Relaxed structures from a DFT study of these cases:
- an N dangling bond (backed by two Si) with added F near the interface of nitrided SiO2 on Si(001)
- an N dangling bond (backed by two Si) near the interface of nitrided SiO2 on Si(001)

They can include metastable forms and reference structures, such as a clean host or a free molecule. Learned potentials proposed many of the starting structures, and made any amorphous part.

A periodic cell (FH4N9O79Si169), relaxed in r2SCAN:
262
Lattice="12.1738 0 0 0 12.1738 0 0.1774 0.0424 29.7856" pbc="T T T"
O 0.767 5.764 0.132
O 4.873 9.846 0.17
O 7.202 2.554 0.263
Si 10.703 11.713 0.338
Si 1.625 0.261 0.358
Si 8.734 3.045 0.559
O 1.306 3.403 0.636
Si 4.054 5.374 0.565
Si 10.771 7.871 0.604
Si 6.364 10.369 0.623
Si 5.767 1.917 0.708
Si 8.489 6.987 0.738
Si 3.425 9.274 0.722
Si 0.086 6.331 1.556
Si 9.79 1.258 1.726
Si 1.437 2.196 1.734
Si 10.948 9.868 1.816
Si 4.877 3.675 1.941
Si 8.604 4.956 1.899
Si 3.766 7.287 1.877
Si 7.355 8.643 1.909
Si 6.119 0.036 2.023
Si 2.434 10.929 1.973
Si 11.657 1.834 3.087
Si 10.566 5.43 3.087
Si 1.847 6.751 3.125
Si 8.042 0.612 3.23
Si 6.748 4.331 3.232
Si 5.563 7.918 3.249
Si 0.605 10.299 3.248
Si 3.087 2.966 3.258
Si 9.172 9.28 3.253
Si 4.251 11.638 3.311
Si 9.864 7.32 4.447
Si 0.043 0.024 4.529
Si 7.39 2.47 4.547
Si 11.066 3.639 4.518
Si 2.435 4.88 4.49
Si 6.155 6.115 4.62
Si 1.26 8.502 4.589
Si 4.906 9.757 4.579
Si 3.708 1.244 4.696
Si 8.591 11.023 4.67
Si 9.221 3.076 5.896
Si 0.667 4.275 5.915
Si 4.274 5.487 5.889
Si 8.037 6.725 5.88
Si 11.609 7.914 5.922
Si 3.093 9.131 5.934
Si 6.732 10.378 5.947
Si 1.842 0.619 5.957
Si 5.582 1.858 5.958
Si 10.442 11.61 5.966
Si 6.149 0.021 7.314
Si 9.815 1.265 7.293
Si 1.268 2.468 7.296
Si 4.924 3.69 7.282
Si 8.612 4.906 7.267
Si 0.052 6.098 7.282
Si 3.697 7.3 7.284
Si 7.385 8.535 7.265
Si 11.03 9.749 7.291
Si 2.478 10.955 7.29
Si 7.992 0.628 8.642
Si 3.1 3.069 8.649
Si 6.761 4.313 8.626
Si 5.545 7.913 8.622
Si 9.193 9.152 8.643
Si 4.306 11.578 8.645
Si 11.627 1.868 8.662
Si 10.416 5.515 8.654
Si 1.876 6.706 8.655
Si 0.677 10.336 8.663
Si 3.691 1.232 9.992
Si 7.376 2.468 9.965
Si 11.038 3.704 10.01
Si 2.513 4.901 10.029
Si 6.159 6.123 10.024
Si 9.796 7.335 10.025
Si 1.268 8.513 10.041
Si 4.909 9.734 9.99
Si 8.586 10.97 10.004
Si 0.069 12.186 9.984
Si 5.536 1.855 11.299
Si 9.2 3.096 11.325
Si 6.738 10.346 11.333
Si 10.431 11.571 11.339
Si 1.879 0.605 11.366
Si 0.689 4.288 11.385
Si 4.334 5.543 11.407
Si 7.98 6.723 11.401
Si 11.608 7.933 11.41
Si 3.094 9.127 11.395
Si 9.847 1.263 12.623
Si 6.089 12.185 12.635
Si 1.319 2.444 12.716
Si 4.994 3.677 12.68
Si 8.595 4.875 12.746
Si 7.348 8.556 12.748
Si 12.226 6.096 12.759
Si 3.719 7.36 12.83
Si 11.005 9.78 12.765
Si 2.432 10.942 12.751
Si 7.966 0.663 13.852
Si 11.656 1.818 14.043
Si 3.196 3.057 14.018
Si 4.277 11.562 14.041
Si 6.778 4.254 14.111
Si 10.423 5.422 14.127
Si 1.836 6.736 14.148
Si 9.166 9.187 14.101
Si 5.575 7.982 14.2
Si 0.621 10.359 14.197
Si 8.534 11.137 15.308
Si 3.763 1.232 15.385
Si 7.416 2.363 15.357
Si 2.533 4.844 15.367
Si 9.794 7.293 15.378
Si 12.195 0.055 15.532
Si 11.053 3.573 15.49
Si 6.172 6.05 15.497
Si 1.19 8.527 15.599
Si 4.968 9.888 15.556
Si 5.763 1.29 16.627
Si 1.872 0.922 16.744
Si 9.373 2.419 16.667
Si 0.889 3.873 16.708
Si 4.18 5.822 16.728
Si 7.935 6.978 16.727
Si 6.626 11.232 16.699
Si 10.121 12.182 16.694
Si 3.196 8.894 16.809
Si 11.386 8.077 16.884
H 10.797 9.444 16.939
O 3.719 7.361 17.033
O 7.25 8.493 17.019
O 1.398 2.411 17.285
H 5.591 1.853 17.992
O 0.737 4.901 17.964
O 2.335 12.156 18.011
O 9.024 3.229 18.096
O 4.243 5.167 18.226
N 9.968 11.349 18.245
O 0.421 10.475 18.373
N 7.192 10.811 18.362
Si 7.048 9.107 18.525
N 3.017 9.491 18.451
Si 1.958 10.796 18.818
Si 8.419 6.694 19.021
O 5.577 8.736 19.046
Si 8.482 11.675 19.1
Si 11.204 7.473 19.237
Si 11.207 10.581 19.205
O 8.203 1.105 19.283
O 8.148 8.289 19.414
Si 8.388 2.708 19.497
Si 0.853 5.231 19.541
O 7.152 5.855 19.557
Si 4.077 8.743 19.619
Si 3.819 5.594 19.739
N 9.961 6.212 19.667
O 0.441 6.8 19.729
O 6.914 3.298 19.879
O 3.717 7.196 19.952
O 2.351 4.981 20.084
N 10.973 9.023 20.05
O 11.895 4.348 20.29
O 1.955 11.026 20.416
O 11.354 11.704 20.388
Si 6.554 4.737 20.549
O 8.77 11.17 20.62
Si 10.376 4.805 20.691
O 4.956 4.928 20.686
N 9.407 3.308 20.78
O 4.04 9.623 20.986
Si 10.106 11.683 21.424
Si 2.898 10.57 21.648
Si 10.727 9.015 21.786
O 7.343 4.992 21.946
O 9.873 0.912 22.093
O 10.495 5.353 22.235
O 9.407 8.199 22.236
Si 9.315 2.405 22.287
O 3.437 11.935 22.314
O 10.49 10.499 22.429
O 12.017 8.457 22.597
O 2.141 9.695 22.763
O 7.831 2.219 22.949
O 5.815 0.491 23.048
O 10.345 3.032 23.349
Si 7.043 5.64 23.395
Si 10.983 4.501 23.529
O 5.446 5.517 23.479
Si 4.285 0.315 23.559
O 0.415 4.427 23.612
O 7.43 7.206 23.556
Si 0.922 9.103 23.621
Si 8.728 8.177 23.718
Si 6.963 1.238 23.921
O 2.881 5.253 23.999
O 3.819 1.764 24.15
O 8.362 9.664 24.285
O 7.791 4.768 24.54
O 7.9 0.1 24.55
Si 4.355 5.436 24.638
O 1.404 7.915 24.603
O 0.341 10.28 24.557
Si 1.566 4.639 24.717
H 9.66 7.565 24.659
O 4.161 11.4 24.753
O 10.372 5.067 24.91
O 6.169 2.034 25.112
Si 8.701 11.012 25.134
O 10.26 11.458 25.099
Si 4.618 2.466 25.413
O 4.618 4.09 25.499
O 4.504 6.8 25.496
O 1.88 3.295 25.552
Si 8.98 4.654 25.638
Si 11.641 10.921 25.739
O 1.084 5.649 25.862
O 5.36 9.39 25.904
Si 0.878 7.221 25.967
O 11.479 7.428 26.238
Si 4.357 10.653 26.157
O 9.092 3.155 26.254
Si 5.251 7.862 26.468
O 0.331 12.057 26.492
O 2.971 9.995 26.71
O 8.303 10.77 26.688
O 6.725 7.348 26.808
N 3.793 2.034 26.892
O 8.714 5.659 26.852
O 11.241 9.876 26.898
Si 2.317 2.934 27.073
O 1.677 7.779 27.242
O 9.195 8.207 27.265
Si 10.796 8.4 27.325
O 4.851 11.734 27.273
F 7.064 1.407 27.43
O 10.858 1.552 27.536
Si 8.135 7.009 27.494
Si 9.471 2.337 27.596
O 1.194 2.014 27.744
Si 2.854 8.736 27.735
Si 12.281 0.842 27.78
O 4.28 7.947 27.767
N 8.371 1.034 27.866
O 2.36 4.249 28.047
Si 4.181 0.827 28.059
Si 8.459 11.499 28.119
O 9.531 3.371 28.85
O 11.333 8.096 28.804
O 2.879 0.317 28.894
O 9.883 11.315 28.878
O 7.304 10.862 29.04
O 7.932 6.786 29.068
O 5.14 1.486 29.17
H 5.146 5.614 29.195
O 2.559 9.186 29.246
N 0.214 0.092 29.356
Si 2.114 4.695 29.605

A periodic cell (FH4N9O79Si169), relaxed in HSE06:
262
Lattice="12.1738 0 0 0 12.1738 0 0.1774 0.0424 29.7856" pbc="T T T"
O 0.755 5.746 0.164
O 4.886 9.834 0.191
O 7.205 2.55 0.299
Si 10.705 11.727 0.35
Si 1.623 0.269 0.371
Si 8.735 3.044 0.581
Si 4.04 5.368 0.59
Si 10.771 7.873 0.625
Si 6.372 10.369 0.639
Si 5.766 1.917 0.723
O 1.304 3.39 0.66
Si 3.435 9.269 0.732
Si 8.497 6.983 0.759
Si 0.082 6.329 1.579
Si 9.792 1.26 1.748
Si 1.433 2.19 1.76
Si 10.947 9.875 1.825
Si 8.605 4.953 1.92
Si 3.763 7.284 1.895
Si 7.357 8.64 1.922
Si 6.115 0.035 2.038
Si 4.876 3.673 1.958
Si 2.434 10.925 1.976
Si 11.655 1.834 3.108
Si 10.566 5.431 3.103
Si 1.845 6.753 3.142
Si 8.04 0.61 3.242
Si 6.747 4.329 3.246
Si 3.087 2.964 3.275
Si 5.564 7.916 3.26
Si 9.173 9.282 3.261
Si 0.606 10.299 3.255
Si 4.246 11.636 3.32
Si 0.044 0.021 4.539
Si 11.068 3.641 4.533
Si 2.436 4.88 4.501
Si 9.864 7.322 4.454
Si 7.39 2.469 4.557
Si 6.155 6.115 4.63
Si 1.258 8.504 4.6
Si 4.905 9.756 4.585
Si 3.708 1.24 4.708
Si 8.59 11.022 4.68
Si 9.221 3.076 5.904
Si 0.669 4.275 5.925
Si 4.274 5.487 5.896
Si 8.039 6.726 5.885
Si 11.608 7.915 5.928
Si 3.093 9.13 5.94
Si 1.842 0.616 5.966
Si 5.582 1.856 5.965
Si 6.731 10.377 5.953
Si 10.442 11.608 5.973
Si 6.15 0.02 7.319
Si 9.817 1.265 7.296
Si 1.269 2.466 7.302
Si 4.924 3.689 7.286
Si 8.612 4.907 7.271
Si 0.053 6.099 7.286
Si 3.697 7.3 7.288
Si 7.385 8.534 7.267
Si 11.029 9.748 7.296
Si 2.48 10.954 7.295
Si 7.995 0.627 8.643
Si 6.761 4.313 8.627
Si 5.546 7.912 8.623
Si 9.192 9.15 8.644
Si 4.308 11.577 8.646
Si 11.628 1.868 8.665
Si 3.101 3.068 8.652
Si 10.417 5.514 8.655
Si 1.876 6.705 8.656
Si 0.679 10.333 8.664
Si 3.694 1.23 9.991
Si 7.378 2.468 9.963
Si 11.04 3.704 10.009
Si 2.514 4.9 10.028
Si 6.159 6.122 10.023
Si 9.796 7.334 10.023
Si 1.269 8.511 10.04
Si 4.91 9.733 9.988
Si 8.588 10.97 10.001
Si 0.072 12.184 9.981
Si 5.539 1.853 11.295
Si 9.201 3.096 11.32
Si 6.74 10.345 11.328
Si 10.434 11.568 11.332
Si 1.882 0.603 11.362
Si 0.69 4.288 11.382
Si 4.335 5.542 11.404
Si 7.981 6.721 11.397
Si 11.608 7.931 11.405
Si 3.095 9.125 11.39
Si 9.849 1.26 12.611
Si 6.091 12.183 12.628
Si 1.322 2.443 12.707
Si 4.997 3.676 12.674
Si 8.597 4.874 12.741
Si 7.349 8.555 12.739
Si 2.434 10.939 12.743
Si 12.225 6.095 12.754
Si 3.72 7.358 12.824
Si 11.008 9.777 12.756
Si 7.971 0.66 13.839
Si 11.658 1.815 14.027
Si 3.2 3.053 14.009
Si 4.28 11.556 14.031
Si 6.781 4.252 14.104
Si 10.423 5.422 14.123
Si 1.835 6.737 14.14
Si 9.169 9.184 14.089
Si 5.577 7.981 14.189
Si 0.623 10.355 14.185
Si 7.42 2.356 15.343
Si 8.543 11.134 15.29
Si 3.766 1.225 15.371
Si 2.533 4.842 15.353
Si 9.793 7.296 15.372
Si 12.199 0.054 15.513
Si 11.054 3.565 15.473
Si 6.174 6.051 15.484
Si 4.973 9.884 15.543
Si 1.191 8.527 15.591
Si 5.769 1.276 16.603
Si 1.874 0.917 16.728
Si 9.376 2.408 16.651
Si 0.89 3.864 16.691
Si 4.179 5.825 16.708
Si 7.931 6.982 16.72
Si 6.637 11.222 16.676
Si 10.127 12.181 16.675
Si 3.2 8.895 16.799
Si 11.383 8.091 16.872
H 10.799 9.461 16.92
O 3.721 7.363 17.006
O 7.236 8.488 17.015
O 1.399 2.404 17.262
O 0.734 4.888 17.946
H 5.596 1.837 17.969
O 2.331 12.149 17.993
O 9.033 3.217 18.079
O 4.241 5.171 18.203
N 9.979 11.354 18.227
N 7.206 10.811 18.337
N 3.022 9.491 18.441
O 0.428 10.462 18.372
Si 7.048 9.111 18.516
Si 1.963 10.796 18.811
Si 8.42 6.695 19.012
O 5.579 8.764 19.052
Si 8.492 11.679 19.076
Si 11.198 7.474 19.224
Si 11.208 10.577 19.191
O 8.211 1.106 19.262
O 8.142 8.286 19.4
Si 8.394 2.707 19.48
Si 0.851 5.231 19.517
O 7.167 5.846 19.553
Si 4.077 8.746 19.613
Si 3.822 5.594 19.716
N 9.963 6.214 19.654
O 0.436 6.797 19.697
O 6.921 3.296 19.863
O 3.73 7.195 19.93
N 10.967 9.021 20.04
O 2.351 4.991 20.058
O 11.895 4.351 20.269
O 1.972 11.037 20.405
O 11.363 11.699 20.37
Si 6.556 4.73 20.537
O 8.78 11.177 20.594
Si 10.38 4.806 20.679
O 4.958 4.923 20.657
N 9.405 3.314 20.767
O 4.024 9.608 20.988
Si 10.112 11.69 21.398
Si 2.894 10.568 21.645
Si 10.719 9.026 21.775
O 7.327 4.981 21.942
O 9.885 0.922 22.057
O 10.509 5.343 22.222
O 9.4 8.217 22.235
Si 9.319 2.405 22.273
O 3.443 11.922 22.321
O 10.483 10.511 22.409
O 12.005 8.476 22.591
O 2.122 9.707 22.758
O 7.843 2.203 22.946
O 5.814 0.491 23.044
O 10.35 3.028 23.332
Si 7.037 5.639 23.388
Si 10.983 4.495 23.522
O 5.441 5.532 23.473
O 7.437 7.201 23.542
Si 4.289 0.303 23.565
O 0.413 4.427 23.629
Si 0.906 9.118 23.619
Si 8.723 8.183 23.715
Si 6.963 1.232 23.916
O 2.88 5.268 24.009
O 3.815 1.745 24.162
O 8.348 9.66 24.297
O 7.781 4.769 24.536
O 7.889 0.09 24.551
Si 4.359 5.439 24.637
O 1.375 7.929 24.604
O 0.331 10.292 24.56
Si 1.567 4.651 24.727
H 9.66 7.573 24.652
O 4.181 11.388 24.758
O 10.354 5.063 24.893
O 6.165 2.027 25.103
Si 8.687 11.007 25.145
O 10.246 11.444 25.104
Si 4.617 2.462 25.412
O 4.624 4.084 25.479
O 4.525 6.792 25.505
O 1.891 3.314 25.564
Si 8.969 4.657 25.633
Si 11.626 10.917 25.746
O 1.088 5.665 25.866
O 5.358 9.387 25.929
Si 0.867 7.234 25.972
Si 4.36 10.655 26.17
O 9.094 3.17 26.271
O 11.471 7.419 26.259
Si 5.249 7.858 26.484
O 0.303 12.054 26.507
O 2.977 10.001 26.723
O 8.3 10.784 26.703
O 8.7 5.666 26.841
N 3.8 2.049 26.901
O 6.717 7.355 26.852
O 11.235 9.865 26.899
Si 2.319 2.939 27.083
O 1.665 7.804 27.24
O 9.191 8.202 27.276
Si 10.79 8.396 27.341
O 4.837 11.746 27.281
F 7.079 1.422 27.433
Si 8.135 7.006 27.511
O 10.859 1.573 27.553
Si 9.469 2.348 27.611
O 1.197 2.004 27.729
Si 2.851 8.741 27.741
Si 12.273 0.848 27.788
O 4.264 7.936 27.768
N 8.36 1.049 27.862
Si 4.182 0.842 28.07
O 2.35 4.238 28.076
Si 8.46 11.516 28.131
O 11.316 8.099 28.823
O 2.884 0.349 28.918
O 9.524 3.37 28.872
O 9.884 11.343 28.89
O 7.961 6.768 29.084
O 7.319 10.875 29.065
O 5.151 1.492 29.177
H 5.126 5.614 29.219
O 2.572 9.184 29.255
N 0.214 0.108 29.367
Si 2.102 4.683 29.631

A periodic cell (FH5N9O79Si169, charge -1), relaxed in r2SCAN:
263
Lattice="12.1738 0 0 0 12.1738 0 0.1774 0.0424 29.7856" pbc="T T T"
O 0.757 5.806 0.083
O 4.867 9.864 0.186
O 7.223 2.604 0.306
Si 1.614 0.3 0.385
Si 10.69 11.726 0.358
Si 8.777 3.052 0.546
Si 10.791 7.974 0.484
Si 4.035 5.394 0.551
Si 6.369 10.378 0.613
Si 5.791 1.92 0.657
O 1.268 3.471 0.698
Si 8.518 7.031 0.67
Si 3.414 9.288 0.704
Si 0.071 6.406 1.485
Si 9.789 1.271 1.747
Si 1.419 2.229 1.753
Si 8.625 4.995 1.845
Si 10.935 9.885 1.833
Si 4.863 3.674 1.896
Si 3.762 7.305 1.869
Si 7.365 8.649 1.891
Si 6.109 0.049 2.007
Si 2.418 10.939 1.97
Si 11.648 1.853 3.104
Si 10.567 5.485 3.054
Si 1.83 6.773 3.095
Si 8.027 0.631 3.226
Si 6.754 4.345 3.175
Si 5.569 7.928 3.231
Si 3.089 2.982 3.252
Si 9.162 9.29 3.256
Si 0.596 10.311 3.253
Si 4.243 11.646 3.298
Si 9.854 7.336 4.447
Si 0.037 0.037 4.534
Si 7.381 2.496 4.527
Si 11.06 3.682 4.497
Si 2.427 4.902 4.471
Si 6.152 6.114 4.592
Si 1.253 8.51 4.583
Si 4.906 9.766 4.566
Si 3.704 1.253 4.687
Si 8.576 11.037 4.664
Si 5.577 1.873 5.946
Si 9.215 3.099 5.878
Si 0.662 4.292 5.903
Si 4.269 5.499 5.871
Si 8.025 6.729 5.87
Si 11.602 7.923 5.919
Si 3.09 9.138 5.923
Si 6.724 10.386 5.945
Si 1.839 0.629 5.955
Si 10.43 11.62 5.962
Si 6.14 0.033 7.306
Si 9.806 1.282 7.279
Si 1.258 2.48 7.288
Si 4.912 3.7 7.273
Si 8.6 4.915 7.263
Si 0.046 6.107 7.28
Si 3.694 7.307 7.276
Si 7.374 8.539 7.259
Si 11.02 9.758 7.288
Si 2.473 10.961 7.285
Si 7.985 0.636 8.634
Si 3.091 3.077 8.645
Si 6.75 4.317 8.621
Si 5.537 7.918 8.621
Si 9.184 9.153 8.639
Si 4.3 11.585 8.641
Si 11.618 1.875 8.656
Si 10.408 5.518 8.651
Si 1.871 6.711 8.651
Si 0.67 10.341 8.659
Si 0.059 0.016 9.98
Si 3.68 1.236 9.989
Si 7.364 2.471 9.962
Si 11.027 3.706 10.009
Si 2.504 4.905 10.029
Si 6.149 6.124 10.024
Si 9.786 7.336 10.024
Si 1.26 8.517 10.039
Si 4.9 9.739 9.988
Si 8.577 10.974 9.997
Si 5.526 1.853 11.299
Si 9.188 3.092 11.324
Si 6.73 10.347 11.332
Si 10.421 11.569 11.338
Si 1.868 0.605 11.367
Si 0.679 4.287 11.386
Si 4.326 5.541 11.409
Si 7.97 6.72 11.403
Si 11.599 7.93 11.41
Si 3.086 9.128 11.396
Si 9.834 1.258 12.626
Si 6.079 12.183 12.637
Si 1.306 2.441 12.72
Si 4.983 3.672 12.684
Si 8.583 4.869 12.748
Si 7.336 8.554 12.749
Si 12.213 6.091 12.763
Si 3.709 7.358 12.832
Si 10.993 9.776 12.766
Si 2.421 10.94 12.754
Si 7.956 0.656 13.861
Si 11.642 1.81 14.049
Si 3.187 3.047 14.023
Si 4.27 11.553 14.046
Si 6.768 4.244 14.118
Si 10.41 5.412 14.132
Si 9.154 9.179 14.105
Si 1.826 6.73 14.151
Si 5.565 7.976 14.206
Si 0.609 10.35 14.199
Si 8.522 11.127 15.316
Si 3.754 1.22 15.392
Si 7.407 2.353 15.371
Si 2.521 4.834 15.37
Si 9.776 7.282 15.382
Si 12.18 0.043 15.537
Si 11.034 3.56 15.5
Si 6.16 6.041 15.503
Si 1.177 8.517 15.603
Si 4.957 9.879 15.566
Si 5.754 1.274 16.637
Si 1.861 0.901 16.748
Si 9.36 2.401 16.692
Si 0.877 3.856 16.709
Si 4.166 5.811 16.734
Si 7.923 6.961 16.742
Si 6.62 11.214 16.719
Si 10.108 12.165 16.708
Si 3.181 8.884 16.82
Si 11.374 8.052 16.886
H 10.784 9.419 16.942
O 3.706 7.35 17.029
O 7.232 8.472 17.034
O 1.388 2.393 17.281
H 5.579 1.843 18
O 0.729 4.876 17.966
O 2.32 12.135 18.015
O 9.014 3.193 18.127
O 4.227 5.159 18.231
N 9.955 11.324 18.248
O 0.404 10.457 18.371
N 7.185 10.785 18.378
Si 7.029 9.082 18.544
N 2.999 9.475 18.459
Si 1.937 10.778 18.831
Si 8.404 6.661 19.041
O 5.554 8.721 19.056
Si 8.479 11.642 19.128
Si 11.186 7.439 19.239
Si 11.192 10.552 19.214
O 8.188 1.069 19.304
O 8.122 8.254 19.43
Si 8.377 2.67 19.534
Si 0.836 5.202 19.547
O 7.14 5.813 19.565
Si 4.055 8.734 19.64
Si 3.804 5.579 19.75
N 9.946 6.176 19.676
O 0.426 6.769 19.721
O 6.898 3.261 19.897
O 3.7 7.182 19.961
N 10.951 8.987 20.032
O 2.337 4.959 20.085
O 11.876 4.313 20.284
O 1.93 11.006 20.424
O 11.345 11.675 20.391
Si 6.539 4.702 20.568
O 8.781 11.117 20.633
Si 10.361 4.764 20.714
O 4.94 4.905 20.688
N 9.388 3.268 20.816
O 4.016 9.623 20.994
Si 10.118 11.633 21.456
Si 2.864 10.561 21.674
Si 10.746 8.952 21.784
O 7.321 4.952 21.963
O 9.829 0.865 22.09
O 10.494 5.316 22.247
O 9.424 8.148 22.248
Si 9.311 2.359 22.341
O 3.404 11.94 22.312
O 10.525 10.433 22.426
O 12.068 8.346 22.489
O 2.128 9.67 22.779
O 5.758 0.596 23.011
O 7.851 2.189 23.061
O 10.372 2.994 23.357
Si 7.033 5.615 23.414
Si 4.245 0.354 23.546
Si 10.993 4.467 23.545
O 5.435 5.486 23.502
O 7.423 7.181 23.535
O 0.425 4.419 23.619
Si 0.922 8.97 23.596
Si 8.742 8.125 23.735
Si 6.924 1.195 23.973
O 2.878 5.221 24.069
O 3.791 1.797 24.166
F 12.306 0.117 24.311
O 8.393 9.596 24.323
O 1.47 7.742 24.507
O 7.79 4.757 24.56
O 0.217 9.929 24.623
O 7.719 12.123 24.555
Si 4.358 5.417 24.68
H 9.652 7.459 24.66
O 4.183 11.428 24.734
Si 1.54 4.628 24.764
O 10.376 5.035 24.92
O 10.158 11.58 24.996
O 6.142 1.944 25.227
Si 8.692 10.976 25.154
Si 4.591 2.452 25.449
Si 11.718 11.197 25.42
O 4.646 4.074 25.542
O 4.526 6.789 25.518
O 1.843 3.277 25.591
Si 8.986 4.634 25.657
O 1.012 5.624 25.902
Si 0.894 7.22 25.936
O 5.376 9.399 25.855
Si 4.377 10.662 26.124
O 11.532 7.549 26.231
O 9.075 3.135 26.262
Si 5.292 7.879 26.447
O 0.437 11.937 26.631
O 3.001 10.005 26.689
O 11.072 10.087 26.681
O 8.299 10.754 26.713
O 6.773 7.37 26.75
N 3.749 2.019 26.912
O 8.73 5.652 26.863
Si 2.263 2.9 27.106
O 1.768 7.746 27.181
O 9.239 8.221 27.241
Si 10.818 8.634 27.206
O 4.864 11.738 27.257
O 10.825 1.458 27.48
Si 8.183 7.042 27.454
Si 9.43 2.242 27.576
H 7.293 1.33 27.664
Si 2.893 8.74 27.702
Si 12.264 0.787 27.784
N 8.248 1.044 27.838
O 1.148 2.008 27.82
O 4.345 7.992 27.764
Si 4.205 0.827 28.053
O 2.351 4.224 28.071
Si 8.446 11.542 28.111
O 11.366 8.379 28.73
O 9.57 3.289 28.834
O 9.843 11.334 28.938
O 2.958 0.383 28.998
O 5.339 1.478 29.015
O 7.918 6.833 29.03
O 7.293 10.871 29.039
H 5.123 5.638 29.18
O 2.572 9.184 29.216
N 0.206 0.112 29.411
Si 2.092 4.714 29.604
